Relaxed surfaces of HoSbTe3 (R-3m)

Miller indices refer to the conventional cell with roughly a = 4.3 Å, c = 62.5 Å. A slab's termination, or an adsorbate's site, needn't be the most stable one. Unless it was free, the lattice is the bulk crystal's, which may come from another functional.

A (0001) slab (2 Ho, 2 Sb and 6 Te atoms), relaxed in r2SCAN+rVV10:
10
Lattice="4.3108 0 0 -2.1554 3.7333 0 0 0 32.8745" pbc="T T F"
Te 0 0 7.666
Ho 0 2.489 9.242
Te 2.155 1.244 11.227
Sb 0 0 13.25
Te 0 2.489 14.898
Te 2.155 1.244 17.976
Sb 0 0 19.624
Te 0 2.489 21.648
Ho 2.155 1.244 23.633
Te 0 0 25.208

A (0001) slab (2 Ho, 2 Sb and 6 Te atoms), relaxed in r2SCAN+rVV10:
10
Lattice="4.3108 0 0 -2.1554 3.7333 0 0 0 33.1351" pbc="T T F"
Te 0 0 7.678
Sb 0 2.489 9.318
Te 2.155 1.244 11.35
Ho 0 0 13.326
Te 0 2.489 14.907
Te 2.155 1.244 18.228
Ho 0 0 19.809
Te 0 2.489 21.785
Sb 2.155 1.244 23.817
Te 0 0 25.457
